Relaxed structures: I41/amd Sn(110) on Pnma Ni3B(001)

5 cells of Sn(110) on 2 of Ni3B(001), with [1-13] along [010]; the film is strained by +5.0% and −2.5% in the plane and −0.4% along its normal. The learned potential PET-MAD placed the film on the substrate, for up to three pairs of terminations. DFT then relaxed up to 6 Å on each side of the interface, with the rest of the substrate held and the rest of the film rigid, and the same atoms of each slab alone.

The interface (B24Ni72Sn30), relaxed in r2SCAN+rVV10:
126
Lattice="0 6.5398 0 -10.2784 0 0 0 0 38.4" pbc="T T F"
Ni -9.312 0.426 7.361
Ni -4.173 0.426 7.361
Ni -9.312 2.844 7.361
Ni -4.173 2.844 7.361
Ni -7.897 4.905 7.53
Ni -2.758 4.905 7.53
B -5.695 1.635 7.741
B -0.556 1.635 7.741
B -9.733 4.904 8.05
B -4.594 4.904 8.05
Ni -7.52 1.635 8.469
Ni -2.381 1.635 8.469
Ni -6.077 3.648 8.515
Ni -0.938 3.648 8.515
Ni -6.075 6.161 8.516
Ni -0.936 6.161 8.516
Ni -8.658 3.666 9.434
Ni -3.518 3.666 9.434
Ni -8.658 6.143 9.433
Ni -3.519 6.143 9.433
Ni -10.137 1.635 9.583
Ni -4.998 1.635 9.583
B -7.116 4.904 9.756
B -1.977 4.904 9.756
B -8.299 1.635 10.36
B -3.159 1.635 10.36
Ni -5.307 4.905 10.631
Ni -0.168 4.905 10.631
Ni -6.781 0.395 10.737
Ni -1.642 0.395 10.737
Ni -6.781 2.876 10.738
Ni -1.641 2.876 10.738
Ni -9.346 0.396 11.581
Ni -4.207 0.396 11.581
Ni -9.346 2.874 11.581
Ni -4.207 2.874 11.581
Ni -7.854 4.905 11.648
Ni -2.715 4.905 11.648
B -5.742 1.635 11.957
B -0.603 1.635 11.957
B -9.674 4.905 12.495
B -4.535 4.905 12.495
Ni -7.57 1.635 12.793
Ni -2.431 1.635 12.793
Ni -6.066 3.674 12.898
Ni -0.927 3.674 12.898
Ni -6.066 6.136 12.898
Ni -0.927 6.136 12.898
Ni -8.635 3.674 13.723
Ni -3.496 3.674 13.723
Ni -8.635 6.136 13.723
Ni -3.496 6.136 13.723
Ni -10.14 1.635 13.828
Ni -5.001 1.635 13.828
B -7.104 4.905 14.126
B -1.965 4.905 14.126
B -8.302 1.629 14.651
B -3.183 1.627 14.681
Ni -1.639 0.4 15.023
Ni -1.644 2.864 15.027
Ni -5.282 4.899 14.968
Ni -0.133 4.904 14.971
Ni -6.779 0.384 15.08
Ni -6.781 2.874 15.058
Ni -9.315 0.394 15.884
Ni -4.27 0.383 15.883
Ni -9.341 2.864 15.872
Ni -4.238 2.881 15.884
Ni -7.846 4.9 15.99
Ni -2.731 4.91 16.021
B -5.754 1.641 16.263
B -0.578 1.625 16.267
B -9.662 4.87 16.861
B -4.583 4.943 16.854
Ni -2.442 1.622 17.005
Ni -7.568 1.64 17.065
Ni -0.896 6.165 17.148
Ni -0.931 3.608 17.173
Ni -6.084 3.697 17.266
Ni -6.109 6.185 17.369
Ni -4.953 1.7 18.108
Ni -8.567 3.629 18.052
Ni -3.502 3.663 18.096
Ni -8.556 6.112 18.086
Ni -3.532 6.198 18.091
Ni -10.075 1.596 18.188
B -2 4.939 18.228
B -7.094 4.832 18.628
B -3.102 1.674 18.816
B -8.175 1.426 18.902
Ni -0.195 4.888 19.049
Ni -5.221 4.92 19.278
Ni -1.636 0.388 19.353
Ni -6.774 2.695 19.422
Ni -1.637 2.879 19.432
Ni -7.077 0.006 19.927
Sn -9.472 3.085 20.419
Sn -4.88 0.942 20.51
Sn -9.604 0.026 20.633
Sn -2.874 4.859 20.553
Sn -6.432 4.257 21.388
Sn -2.328 1.777 21.653
Sn -7.194 0.492 22.634
Sn -1.244 5.875 23.033
Sn -9.031 2.857 23.261
Sn -4.204 3.794 23.278
Sn -1.42 3.301 24.757
Sn -7.644 4.894 24.819
Sn -5.574 1.814 24.88
Sn -3.627 6.177 24.932
Sn -9.69 0.543 25.03
Sn -1.525 0.166 26.997
Sn -7.692 1.474 26.997
Sn -3.581 2.782 26.997
Sn -9.748 4.09 26.997
Sn -5.636 5.398 26.997
Sn -4.615 0.829 29.068
Sn -0.504 2.137 29.068
Sn -6.671 3.445 29.068
Sn -2.559 4.753 29.068
Sn -8.726 6.061 29.068
Sn -6.664 0.144 31.086
Sn -2.552 1.452 31.086
Sn -8.72 2.76 31.086
Sn -4.608 4.068 31.086
Sn -0.497 5.376 31.086

The strained slab of I41/amd Sn(110) alone (Sn30), relaxed in r2SCAN+rVV10:
30
Lattice="0 6.5398 0 -10.2784 0 0 0 0 24" pbc="T T F"
Sn -0.504 1.223 6.926
Sn -6.672 2.533 6.922
Sn -2.549 3.829 6.927
Sn -8.713 5.128 6.935
Sn -4.608 6.438 6.936
Sn -6.969 0.06 8.831
Sn -2.858 1.361 8.835
Sn -9.025 2.659 8.838
Sn -4.91 3.964 8.835
Sn -0.799 5.285 8.829
Sn -9.579 0.304 10.936
Sn -5.468 1.615 10.937
Sn -1.359 2.928 10.934
Sn -7.524 4.232 10.933
Sn -3.412 5.537 10.934
Sn -1.525 0.176 13.004
Sn -7.692 1.484 13.004
Sn -3.581 2.792 13.004
Sn -9.748 4.1 13.004
Sn -5.636 5.408 13.004
Sn -4.615 0.839 15.075
Sn -0.503 2.147 15.075
Sn -6.67 3.455 15.075
Sn -2.559 4.763 15.075
Sn -8.726 6.071 15.075
Sn -6.664 0.154 17.092
Sn -2.552 1.462 17.092
Sn -8.719 2.77 17.092
Sn -4.608 4.078 17.092
Sn -0.496 5.386 17.092

The interface (B24Ni72Sn30), relaxed in r2SCAN+rVV10:
126
Lattice="0 6.5398 0 -10.2784 0 0 0 0 38.4" pbc="T T F"
B -8.175 1.635 7.333
B -3.036 1.635 7.333
Ni -6.758 0.394 7.482
Ni -1.618 0.394 7.482
Ni -6.757 2.876 7.483
Ni -1.618 2.876 7.483
Ni -5.48 4.906 7.471
Ni -0.341 4.906 7.471
Ni -9.362 0.376 8.112
Ni -4.223 0.376 8.112
Ni -9.362 2.895 8.111
Ni -4.223 2.895 8.111
Ni -7.79 4.905 8.384
Ni -2.651 4.905 8.384
B -5.705 1.635 8.659
B -0.566 1.635 8.659
B -9.624 4.905 9.104
B -4.485 4.905 9.104
Ni -7.573 1.636 9.467
Ni -2.434 1.636 9.467
Ni -6.019 3.664 9.603
Ni -0.88 3.664 9.603
Ni -6.021 6.145 9.602
Ni -0.881 6.145 9.602
Ni -8.649 3.667 10.379
Ni -3.51 3.667 10.379
Ni -8.648 6.143 10.379
Ni -3.509 6.143 10.379
Ni -10.149 1.635 10.529
Ni -5.01 1.635 10.529
B -7.112 4.904 10.798
B -1.973 4.904 10.798
B -8.32 1.635 11.318
B -3.181 1.635 11.318
Ni -5.286 4.906 11.647
Ni -0.147 4.906 11.647
Ni -6.795 0.401 11.735
Ni -1.656 0.401 11.735
Ni -6.795 2.87 11.737
Ni -1.656 2.87 11.737
Ni -9.352 0.404 12.557
Ni -4.213 0.404 12.557
Ni -9.352 2.866 12.557
Ni -4.213 2.866 12.557
Ni -7.847 4.905 12.662
Ni -2.708 4.905 12.662
B -5.744 1.635 12.96
B -0.605 1.635 12.96
B -9.674 4.905 13.493
B -4.535 4.905 13.493
Ni -7.57 1.635 13.791
Ni -2.431 1.635 13.791
Ni -6.066 3.674 13.896
Ni -0.927 3.674 13.896
Ni -6.066 6.136 13.896
Ni -0.927 6.136 13.896
Ni -8.634 3.67 14.733
Ni -3.479 3.674 14.712
Ni -8.633 6.137 14.715
Ni -3.484 6.135 14.721
Ni -10.139 1.649 14.82
Ni -4.992 1.625 14.82
B -7.106 4.907 15.126
B -1.954 4.905 15.137
B -3.156 1.617 15.663
B -8.319 1.663 15.656
Ni -5.277 4.903 15.932
Ni -0.121 4.901 15.938
Ni -1.614 0.392 16.046
Ni -6.812 0.402 16.082
Ni -6.775 2.863 16.054
Ni -1.631 2.881 16.081
Ni -4.218 2.87 16.84
Ni -9.365 0.423 16.859
Ni -4.25 0.378 16.879
Ni -9.375 2.878 16.938
Ni -7.846 4.86 17.012
Ni -2.682 4.919 17.032
B -5.766 1.635 17.296
B -0.618 1.629 17.336
B -9.688 4.873 17.783
B -4.516 4.938 17.773
Ni -2.489 1.595 17.983
Ni -7.597 1.706 18.136
Ni -5.981 3.676 18.229
Ni -6.074 6.144 18.266
Ni -0.895 6.141 18.268
Ni -0.923 3.621 18.371
Ni -8.544 6.2 18.939
Ni -3.502 3.621 19.042
Ni -4.926 1.643 19.083
B -7.254 4.832 19.069
B -2.114 4.934 19.079
Ni -10.127 1.571 19.201
Ni -3.594 6.143 19.16
Ni -8.852 3.709 19.283
Sn -2.304 1.702 20.438
Sn -6.77 2.788 20.498
Sn -10.211 5.676 20.643
Sn -5.908 6.426 20.79
Sn -3.413 4.686 21.352
Sn -9.686 2.545 21.549
Sn -8.182 0.171 22.881
Sn -3.856 1.21 22.913
Sn -5.719 3.691 23.084
Sn -1.095 4.574 23.16
Sn -8.421 4.168 24.729
Sn -0.383 0.346 24.898
Sn -6.511 1.452 24.961
Sn -2.306 2.605 24.977
Sn -4.493 5.629 24.951
Sn -8.574 0.947 27.007
Sn -4.463 2.255 27.007
Sn -0.351 3.563 27.007
Sn -6.518 4.871 27.007
Sn -2.407 6.179 27.007
Sn -5.497 0.302 29.078
Sn -1.385 1.61 29.078
Sn -7.552 2.918 29.078
Sn -3.441 4.226 29.078
Sn -9.608 5.534 29.078
Sn -3.434 0.925 31.096
Sn -9.601 2.233 31.096
Sn -5.49 3.541 31.096
Sn -1.379 4.849 31.096
Sn -7.546 6.157 31.096

The interface (B24Ni72Sn30), relaxed in r2SCAN+rVV10:
126
Lattice="0 6.5398 0 -10.2784 0 0 0 0 38.4" pbc="T T F"
Ni -6.864 0.432 7.347
Ni -1.725 0.432 7.347
Ni -6.865 2.839 7.348
Ni -1.726 2.839 7.348
Ni -5.522 4.906 7.327
Ni -0.383 4.906 7.327
Ni -9.307 0.394 8.018
Ni -4.168 0.394 8.018
Ni -9.308 2.878 8.017
Ni -4.169 2.878 8.017
Ni -7.835 4.906 8.171
Ni -2.696 4.906 8.171
B -5.718 1.635 8.426
B -0.579 1.635 8.426
B -9.639 4.904 8.949
B -4.499 4.904 8.949
Ni -7.561 1.636 9.342
Ni -2.421 1.636 9.342
Ni -6.043 3.666 9.412
Ni -0.904 3.666 9.412
Ni -6.044 6.144 9.411
Ni -0.904 6.144 9.411
Ni -8.634 3.672 10.211
Ni -3.495 3.672 10.211
Ni -8.634 6.138 10.211
Ni -3.495 6.138 10.211
Ni -10.128 1.635 10.32
Ni -4.989 1.635 10.32
B -7.097 4.904 10.635
B -1.957 4.904 10.635
B -8.313 1.635 11.174
B -3.174 1.635 11.174
Ni -5.274 4.906 11.456
Ni -0.135 4.906 11.456
Ni -6.779 0.401 11.558
Ni -1.64 0.401 11.558
Ni -6.779 2.869 11.559
Ni -1.639 2.869 11.559
Ni -9.352 0.404 12.382
Ni -4.213 0.404 12.382
Ni -9.352 2.866 12.382
Ni -4.213 2.866 12.382
Ni -7.847 4.905 12.486
Ni -2.708 4.905 12.486
B -5.744 1.635 12.785
B -0.605 1.635 12.785
B -9.674 4.905 13.317
B -4.535 4.905 13.317
Ni -7.57 1.635 13.616
Ni -2.431 1.635 13.616
Ni -6.066 3.674 13.72
Ni -0.927 3.674 13.72
Ni -6.066 6.136 13.72
Ni -0.927 6.136 13.72
Ni -8.604 3.675 14.537
Ni -3.51 3.675 14.54
Ni -8.605 6.135 14.544
Ni -3.508 6.135 14.541
Ni -10.121 1.629 14.668
Ni -5.009 1.635 14.657
B -7.092 4.902 14.993
B -1.967 4.905 14.954
B -8.272 1.625 15.481
B -3.188 1.629 15.485
Ni -1.66 0.388 15.844
Ni -1.662 2.879 15.837
Ni -5.267 4.903 15.779
Ni -0.113 4.905 15.754
Ni -6.757 0.386 15.929
Ni -6.763 2.875 15.924
Ni -9.301 0.384 16.72
Ni -4.241 0.384 16.718
Ni -9.309 2.884 16.687
Ni -4.235 2.881 16.713
Ni -2.717 4.904 16.846
Ni -7.809 4.909 16.916
B -0.563 1.634 16.951
B -5.719 1.64 17.15
B -9.647 4.923 17.612
B -4.532 4.917 17.628
Ni -2.416 1.637 17.819
Ni -7.552 1.638 17.933
Ni -0.892 3.672 17.983
Ni -0.895 6.136 17.999
Ni -6.011 3.671 18.185
Ni -6.027 6.168 18.211
Ni -0.025 1.628 18.893
B -7.29 4.892 18.928
B -2.034 4.901 18.901
Ni -4.995 1.66 19.035
Ni -8.726 3.61 18.966
Ni -3.437 3.593 18.953
Ni -3.42 6.217 18.953
Ni -8.728 6.199 19.052
B -3.172 1.598 19.607
B -8.583 1.722 19.566
Sn -5.072 4.848 20.418
Sn -1.336 3.091 20.497
Sn -1.07 6.518 20.584
Sn -6.785 0.838 20.667
Sn -8.595 4.586 21.274
Sn -4.187 1.957 21.865
Sn -8.883 0.671 22.891
Sn -2.939 5.957 23.008
Sn -6.298 4.088 23.098
Sn -0.295 3.124 23.226
Sn -3.11 3.469 24.737
Sn -7.238 2.015 24.948
Sn -5.378 6.267 24.887
Sn -1.227 0.849 24.957
Sn -9.437 5.113 25.01
Sn -3.257 0.358 27.016
Sn -9.424 1.666 27.016
Sn -5.313 2.974 27.016
Sn -1.201 4.282 27.016
Sn -7.368 5.59 27.016
Sn -6.347 1.02 29.087
Sn -2.235 2.328 29.087
Sn -8.402 3.636 29.087
Sn -4.291 4.944 29.087
Sn -0.18 6.252 29.087
Sn -8.396 0.336 31.105
Sn -4.284 1.644 31.105
Sn -0.173 2.952 31.105
Sn -6.34 4.26 31.105
Sn -2.228 5.568 31.105
